Relaxed crystal structures

Li4Co3O2(PO4)2 (C2), relaxed in r2SCAN+U:
{"group": "C2", "cell": {"a": 4.373, "b": 21.857, "c": 4.358, "beta": 90.03}, "sites": [["Co", "2a", 0, 0, 0], ["Co", "2b", 0, 0.7022, 0.5], ["Co", "2b", 0, 0.2969, 0.5], ["P", "2b", 0, 0.0987, 0.5], ["P", "2a", 0, 0.4014, 0], ["Li", "2a", 0, 0.598, 0], ["Li", "2a", 0, 0.2023, 0], ["Li", "2a", 0, 0.8003, 0], ["Li", "2b", 0, 0.9019, 0.5], ["O", "4c", 0.1956, 0.0584, 0.2841], ["O", "4c", 0.2126, 0.1387, 0.7017], ["O", "4c", 0.7431, 0.2508, 0.7588], ["O", "4c", 0.2001, 0.3615, 0.7859], ["O", "4c", 0.2165, 0.4416, 0.1952]]}

CoPO4 (I-4), relaxed in r2SCAN+U:
{"group": "I-4", "cell": {"a": 4.818, "c": 7.91}, "sites": [["Co", "2a", 0, 0, 0], ["P", "2c", 0, 0.5, 0.25], ["O", "8g", 0.1358, 0.2743, 0.1404]]}

Li3Co2(PO4)(P2O7) (C2), relaxed in r2SCAN+U:
{"group": "C2", "cell": {"a": 5.387, "b": 8.26, "c": 9.008, "beta": 85.65}, "sites": [["Li", "2a", 0, 0.332, 0], ["Li", "4c", 0.9755, 0.7151, 0.3347], ["Co", "4c", 0.9618, 0.0067, 0.1817], ["P", "2a", 0, 0.6573, 0], ["P", "4c", 0.9423, 0.3666, 0.3463], ["O", "4c", 0.2309, 0.5423, -0.0028], ["O", "4c", 0.9863, 0.7654, 0.1366], ["O", "4c", 0.1252, 0.507, 0.3304], ["O", "4c", 0.6713, 0.4176, 0.362], ["O", "4c", -0.0039, 0.244, 0.222], ["O", "2b", 0, 0.2736, 0.5]]}

Co2(PO4)(P2O7) (Amm2), relaxed in r2SCAN+U:
{"group": "Amm2", "cell": {"a": 9.012, "b": 5.277, "c": 8.073}, "sites": [["Co", "4c", 0.1753, 0, 0], ["P", "2a", 0, 0, 0.3394], ["P", "4c", 0.3397, 0, 0.639], ["O", "2b", 0.5, 0, 0.7244], ["O", "4c", 0.1381, 0, 0.229], ["O", "4c", 0.2243, 0, 0.7746], ["O", "4d", 0, 0.2413, 0.4501], ["O", "8f", 0.3308, 0.2359, 0.5325]]}

Li3Co2(PO4)(P2O7) (P1), relaxed in r2SCAN+U:
{"group": "P1", "cell": {"a": 4.795, "b": 4.85, "c": 10.142, "alpha": 87.01, "beta": 85.93, "gamma": 115.32}, "sites": [["Li", "1a", 0.95, 0.97, 0.5], ["Li", "1a", 0.1871, 0.5632, 0.2767], ["Li", "1a", 0.2312, 0.666, 0.6828], ["Co", "1a", 0.8366, 0.8558, 0.1318], ["Co", "1a", 0.9436, 0.0053, 0.8234], ["P", "1a", 0.263, 0.6089, 0.9771], ["P", "1a", 0.5632, 0.2054, 0.3343], ["P", "1a", 0.5906, 0.3237, 0.6189], ["O", "1a", 0.6207, 0.713, 0.9679], ["O", "1a", 0.0982, 0.2574, 0.9799], ["O", "1a", 0.1763, 0.7218, 0.1057], ["O", "1a", 0.1947, 0.7575, 0.856], ["O", "1a", 0.5489, 0.498, 0.2822], ["O", "1a", 0.6123, 0.6458, 0.6127], ["O", "1a", 0.2513, 0.9357, 0.3676], ["O", "1a", 0.2537, 0.0832, 0.6386], ["O", "1a", 0.8129, 0.1521, 0.2554], ["O", "1a", 0.8088, 0.2829, 0.7099], ["O", "1a", 0.7288, 0.2776, 0.4745]]}

Li3Co2(PO4)(P2O7) (P1), relaxed in r2SCAN+U:
{"group": "P1", "cell": {"a": 5.04, "b": 5.035, "c": 10.479, "alpha": 96.12, "beta": 88.27, "gamma": 120.08}, "sites": [["Li", "1a", 0.344, 0.7, 0.223], ["Li", "1a", 0.835, 0.7935, 0.5484], ["Li", "1a", 0.667, 0.3137, -0.0006], ["Co", "1a", 0.0056, 0.0041, 0.1069], ["Co", "1a", 0.5287, 0.1885, 0.5552], ["P", "1a", 0.6835, 0.3821, 0.2687], ["P", "1a", 0.3298, 0.6316, 0.9457], ["P", "1a", 0.1939, 0.5215, 0.6553], ["O", "1a", 0.3759, 0.0889, 0.2295], ["O", "1a", 0.9528, 0.3474, 0.2155], ["O", "1a", 0.6954, 0.6643, 0.2194], ["O", "1a", 0.6275, 0.9195, 0.9913], ["O", "1a", 0.0512, 0.662, 0.98], ["O", "1a", 0.3067, 0.338, 0.9832], ["O", "1a", 0.7182, 0.4398, 0.4176], ["O", "1a", 0.4292, 0.7672, 0.5736], ["O", "1a", 0.8895, 0.5148, 0.6642], ["O", "1a", 0.1522, 0.2057, 0.6027], ["O", "1a", 0.356, 0.6134, 0.7908]]}

Li3Co2(PO4)(P2O7) (P1), relaxed in r2SCAN+U:
{"group": "P1", "cell": {"a": 4.714, "b": 5.105, "c": 8.983, "alpha": 92.77, "beta": 79.33, "gamma": 82.06}, "sites": [["Li", "1a", 0.252, 0.686, 0.141], ["Li", "1a", 0.898, 0.5794, 0.8433], ["Li", "1a", 0.2294, 0.1969, 0.3713], ["Co", "1a", 0.7084, 0.0979, 0.0457], ["Co", "1a", 0.0923, 0.7096, 0.5232], ["P", "1a", 0.2789, 0.0164, 0.8403], ["P", "1a", 0.6533, 0.2887, 0.5936], ["P", "1a", 0.7019, 0.6323, 0.2507], ["O", "1a", 0.4338, 0.8914, -0.0372], ["O", "1a", 0.5598, 0.4077, 0.182], ["O", "1a", 0.7821, 0.5178, 0.6555], ["O", "1a", 0.0337, 0.2399, -0.0843], ["O", "1a", 0.1666, 0.8136, 0.7485], ["O", "1a", 0.8704, 0.7658, 0.1153], ["O", "1a", 0.5257, 0.1536, 0.7466], ["O", "1a", 0.8825, 0.0738, 0.5011], ["O", "1a", 0.3984, 0.3724, 0.5171], ["O", "1a", 0.9368, 0.5291, 0.3377], ["O", "1a", 0.4358, 0.8297, 0.332]]}

Li3Co2(PO4)(P2O7) (P1), relaxed in r2SCAN+U:
{"group": "P1", "cell": {"a": 5.01, "b": 5.096, "c": 10.83, "alpha": 71.49, "beta": 75.26, "gamma": 61.98}, "sites": [["Li", "1a", 0.579, 0.221, 0.33], ["Li", "1a", 0.8867, 0.363, 0.7564], ["Li", "1a", 0.8782, 0.5887, 0.3197], ["Co", "1a", 0.2865, 0.2954, 0.1181], ["Co", "1a", 0.5356, 0.0285, 0.8313], ["P", "1a", 0.9252, 0.0425, 0.0456], ["P", "1a", 0.1991, 0.8638, 0.4023], ["P", "1a", 0.2327, 0.7498, 0.6933], ["O", "1a", 0.2223, 0.0968, 0.0048], ["O", "1a", 0.0013, 0.7111, 0.122], ["O", "1a", 0.6981, 0.2505, 0.1376], ["O", "1a", 0.7755, 0.1304, 0.924], ["O", "1a", 0.9055, 0.8483, 0.4036], ["O", "1a", 0.266, 0.9837, 0.7398], ["O", "1a", 0.2035, 0.1696, 0.315], ["O", "1a", 0.9366, 0.7158, 0.7561], ["O", "1a", 0.4835, 0.5929, 0.3691], ["O", "1a", 0.5067, 0.442, 0.7072], ["O", "1a", 0.2055, 0.905, 0.5418]]}

Li3Co2(PO4)(P2O7) (P1), relaxed in r2SCAN+U:
{"group": "P1", "cell": {"a": 4.999, "b": 4.951, "c": 10.563, "alpha": 76.71, "beta": 79.08, "gamma": 62.24}, "sites": [["Li", "1a", 0.579, 0.221, 0.33], ["Li", "1a", 0.8633, 0.4377, 0.7699], ["Li", "1a", 0.3753, 0.4415, 0.0566], ["Co", "1a", 0.8794, 0.5887, 0.2682], ["Co", "1a", 0.522, 0.1123, 0.8387], ["P", "1a", 0.9511, 0.1366, 0.0533], ["P", "1a", 0.2091, 0.8754, 0.4016], ["P", "1a", 0.2085, 0.8181, 0.6978], ["O", "1a", 0.2467, 0.1701, 0.0076], ["O", "1a", 0.0298, 0.7909, 0.1041], ["O", "1a", 0.7555, 0.3361, 0.1593], ["O", "1a", 0.7491, 0.2589, 0.9396], ["O", "1a", 0.9317, 0.8431, 0.383], ["O", "1a", 0.2387, 1.075, 0.7398], ["O", "1a", 0.2322, 0.1627, 0.3186], ["O", "1a", 0.9202, 0.7912, 0.7634], ["O", "1a", 0.5045, 0.5875, 0.3829], ["O", "1a", 0.4891, 0.5111, 0.7133], ["O", "1a", 0.162, 0.9393, 0.5466]]}

Li3Co2(PO4)(P2O7) (P1), relaxed in r2SCAN:
{"group": "P1", "cell": {"a": 5.03, "b": 5.023, "c": 10.462, "alpha": 96.02, "beta": 88.3, "gamma": 120.04}, "sites": [["Li", "1a", 0.344, 0.7, 0.223], ["Li", "1a", 0.835, 0.7945, 0.5486], ["Li", "1a", 0.6671, 0.3146, 0.9994], ["Co", "1a", 0.0057, 0.0044, 0.1071], ["Co", "1a", 0.5288, 0.1892, 0.5548], ["P", "1a", 0.6835, 0.3817, 0.2688], ["P", "1a", 0.3301, 0.6328, 0.946], ["P", "1a", 0.1939, 0.5221, 0.6553], ["O", "1a", 0.375, 0.0892, 0.2296], ["O", "1a", 0.9529, 0.346, 0.2157], ["O", "1a", 0.697, 0.6657, 0.2197], ["O", "1a", 0.6287, 0.9204, 0.9917], ["O", "1a", 0.0515, 0.6641, 0.9805], ["O", "1a", 0.306, 0.3379, 0.9836], ["O", "1a", 0.7186, 0.439, 0.4181], ["O", "1a", 0.4286, 0.7687, 0.5731], ["O", "1a", 0.888, 0.5135, 0.6642], ["O", "1a", 0.1539, 0.2062, 0.6029], ["O", "1a", 0.3566, 0.6156, 0.7909]]}
